Relaxed structures from a DFT study of the gas-phase protolysis TiCl4 + (CH3)3CNH2 → Ti((CH3)3CNH)Cl3 + HCl

They can include metastable forms and fragments. Learned potentials proposed many of the starting structures.

A free molecule (4 C, 3 Cl, 10 H, 1 N and 1 Ti atoms, singlet), relaxed in ωB97X-D3(BJ):
19
pbc="F F F"
Ti 1.245 1.99 -0.817
C -0.462 -0.762 1.72
H -0.722 -1.827 1.82
H -1.26 -0.171 2.198
H 0.479 -0.579 2.261
C -0.313 -0.385 0.241
C -1.631 -0.597 -0.514
H -2.439 0.006 -0.07
H -1.518 -0.302 -1.569
H -1.933 -1.655 -0.475
C 0.809 -1.205 -0.402
H 1.759 -1.061 0.133
H 0.953 -0.924 -1.457
H 0.553 -2.274 -0.373
N 0.037 1.048 0.164
H -0.599 1.631 0.704
Cl 0.853 4.088 -0.356
Cl 0.895 1.56 -2.943
Cl 3.293 1.418 -0.265

The reactants' complex (4 C, 4 Cl, 11 H, 1 N and 1 Ti atoms, singlet), relaxed in ωB97X-D3(BJ):
21
pbc="F F F"
Ti 2.479 1.082 0.23
Cl 2.728 0.8 2.412
Cl 4.393 2.113 -0.06
Cl 1.201 2.72 -0.475
Cl 2.938 -0.629 -1.082
C -0.444 -0.37 -1.565
H 0.215 -1.214 -1.816
H 0.033 0.556 -1.916
H -1.39 -0.499 -2.111
C -0.726 -0.313 -0.064
C -1.36 -1.632 0.4
H -1.555 -1.617 1.485
H -2.317 -1.803 -0.114
H -0.701 -2.486 0.176
C -1.658 0.852 0.273
H -1.857 0.896 1.357
H -2.623 0.717 -0.239
H -1.231 1.812 -0.041
N 0.558 -0.122 0.698
H 0.997 -1.034 0.809
H 0.323 0.168 1.644
